Relaxed structures from a DFT study of a free-standing (011) film of 8 cation layers cut from monoclinic (P21/c) HfO2; with 3 H2O taken up on each face per 37 Å² cell

They can include metastable forms, forms that only their symmetry keeps from distorting, and reference structures, such as a clean host or a free molecule. Many lattices were held, and may come from another functional. Learned potentials proposed many of the starting structures, and made any amorphous part.

A film (12 H, 16 Hf and 38 O atoms), relaxed in r2SCAN+rVV10:
66
Lattice="5.0868 0 0 0.8486 7.3276 0 0 0 31.8" pbc="T T F"
H 3.107 4.34 6.994
H 0.788 1.318 7.125
O 0.95 5.142 7.623
H 1.087 6.115 7.576
H 5.051 4.97 7.698
O 0.787 0.658 7.823
O 3.522 4.288 7.86
H 4.13 0.361 8.521
H 4.959 3.07 8.623
O 3.442 0.048 9.14
O 0.585 2.975 9.281
Hf 2.189 4.487 9.452
Hf 1.668 1.005 9.699
O 1.653 6.413 9.83
O 2.9 2.626 10.15
O 3.861 4.955 10.494
Hf 5.059 6.51 10.999
O 0.177 1.166 11.22
Hf 4.55 3.131 11.331
O 1.053 4.519 11.427
O 2.559 0.295 11.548
O 3.374 3.586 12.875
O 5.691 6.532 13.009
Hf 1.325 0.675 13.104
O 0.627 2.681 13.232
Hf 1.7 4.625 13.441
O 2.932 6.179 13.904
O 2.97 1.221 14.189
Hf 4.175 2.767 14.695
O 5.237 4.714 14.913
Hf 4.591 6.734 14.979
O 0.219 0.861 15.088
O 2.487 3.807 15.254
O 3.398 7.186 16.545
O 4.817 2.803 16.712
Hf 1.294 4.258 16.821
O 5.736 6.278 16.886
Hf 0.862 0.898 17.104
O 2.067 2.444 17.611
O 2.954 4.814 17.895
Hf 4.186 6.368 18.358
O 4.41 0.984 18.568
Hf 3.712 2.99 18.695
O 5.281 4.46 18.79
O 1.663 0.079 18.925
O 2.478 3.37 20.251
O 4.833 6.473 20.372
Hf 0.487 0.534 20.468
O 4.86 2.5 20.58
Hf 0.827 4.483 20.801
O 2.025 6.038 21.307
O 2.138 1.04 21.649
O 4.233 4.579 21.97
Hf 3.37 2.66 22.101
Hf 3.697 6.506 22.348
O 4.451 0.69 22.518
O 1.596 3.617 22.66
H 0.077 0.596 23.176
H 0.908 3.304 23.278
O 2.365 6.704 23.94
O 4.254 3.007 23.975
H 0.836 6.024 24.101
H 4.801 4.879 24.223
O 4.937 5.851 24.175
H 4.253 2.348 24.674
H 2.779 6.652 24.806

A film (12 H, 16 Hf and 38 O atoms), relaxed in r2SCAN+rVV10:
66
Lattice="5.0868 0 0 0.8486 7.3276 0 0 0 31.8" pbc="T T F"
H 3.125 4.328 6.982
H 0.808 1.322 7.115
O 0.967 5.138 7.614
H 1.103 6.111 7.565
H 5.069 4.964 7.687
O 0.809 0.66 7.811
O 3.54 4.28 7.848
H 4.153 0.364 8.509
H 4.981 3.069 8.613
O 3.465 0.052 9.128
O 0.607 2.974 9.27
Hf 2.21 4.487 9.441
Hf 1.689 1.004 9.687
O 1.675 6.414 9.814
O 2.918 2.626 10.148
O 3.887 4.955 10.474
Hf 5.082 6.51 10.986
O 0.198 1.166 11.209
Hf 4.574 3.134 11.319
O 1.076 4.525 11.415
O 2.576 0.285 11.535
O 3.405 3.606 12.864
O 5.714 6.535 12.997
Hf 1.348 0.68 13.092
O 0.652 2.687 13.215
Hf 1.723 4.629 13.43
O 2.947 6.186 13.912
O 3.006 1.227 14.155
Hf 4.2 2.775 14.683
O 5.258 4.722 14.903
Hf 4.619 6.747 14.963
O 0.248 0.879 15.075
O 2.498 3.79 15.24
O 3.439 7.233 16.531
O 4.839 2.815 16.703
Hf 1.318 4.274 16.809
O 5.766 6.298 16.863
Hf 0.887 0.916 17.093
O 2.076 2.465 17.634
O 3.001 4.832 17.839
Hf 4.216 6.391 18.338
O 4.431 1.006 18.564
Hf 3.742 3.024 18.682
O 5.314 4.499 18.776
O 1.674 0.061 18.903
O 2.52 3.468 20.239
Hf 0.515 0.566 20.45
O 4.864 6.482 20.362
O 4.9 2.554 20.545
Hf 0.843 4.527 20.797
O 2.048 6.074 21.343
O 2.185 1.079 21.564
O 4.274 4.616 22.037
Hf 3.392 2.692 22.073
Hf 3.754 6.573 22.325
O 4.514 0.766 22.427
O 1.599 3.627 22.671
H 5.121 0.78 23.183
H 0.964 3.198 23.266
O 4.041 2.703 24.014
H 5.209 5.037 23.95
O 2.516 6.821 23.962
O 5.155 5.995 24.085
H 1.038 6.301 24.08
H 3.712 3.366 24.626
H 2.943 6.916 24.818

A film (12 H, 16 Hf and 38 O atoms), relaxed in r2SCAN+rVV10:
66
Lattice="5.0868 0 0 0.8486 7.3276 0 0 0 32" pbc="T T F"
H 3.124 4.296 7.016
H 0.808 1.317 7.149
O 0.966 5.122 7.641
H 1.101 6.095 7.593
H 5.069 4.949 7.716
O 0.808 0.652 7.843
O 3.538 4.255 7.883
H 4.15 0.354 8.541
H 4.977 3.059 8.647
O 3.463 0.044 9.161
O 0.603 2.962 9.306
Hf 2.207 4.474 9.474
Hf 1.685 0.991 9.72
O 1.67 6.401 9.84
O 2.91 2.613 10.191
O 3.887 4.942 10.499
Hf 5.079 6.499 11.017
O 0.192 1.154 11.242
Hf 4.572 3.124 11.352
O 1.074 4.518 11.448
O 2.567 0.262 11.566
O 3.407 3.611 12.897
O 5.708 6.525 13.031
Hf 1.343 0.672 13.124
O 0.65 2.68 13.241
Hf 1.718 4.619 13.463
O 2.935 6.18 13.961
O 3.013 1.219 14.165
Hf 4.197 2.77 14.712
O 5.25 4.717 14.937
Hf 4.619 6.746 14.989
O 0.248 0.88 15.105
O 2.481 3.76 15.269
O 3.443 7.261 16.559
O 4.832 2.808 16.731
Hf 1.308 4.273 16.839
O 5.763 6.303 16.882
Hf 0.881 0.917 17.13
O 2.055 2.47 17.702
O 3.012 4.832 17.829
Hf 4.207 6.395 18.348
O 4.419 1.018 18.602
Hf 3.744 3.039 18.709
O 5.319 4.507 18.793
O 1.649 0.027 18.939
O 2.571 3.549 20.285
O 4.86 6.47 20.361
Hf 0.492 0.604 20.487
O 4.908 2.587 20.569
Hf 0.853 4.53 20.831
O 2.168 1.127 21.549
O 1.977 6.124 21.454
Hf 3.417 2.707 22.131
O 4.344 4.647 22.131
Hf 3.752 6.589 22.219
O 4.491 0.766 22.414
O 1.635 3.637 22.662
H 4.945 0.655 23.309
H 1.002 3.447 23.368
O 4.06 2.752 24.075
O 3.543 6.748 24.2
H 3.876 3.584 24.523
H 1.236 0.169 24.767
O 0.282 0.427 24.801
H 4.295 6.981 24.761
H 0.18 1.375 24.984
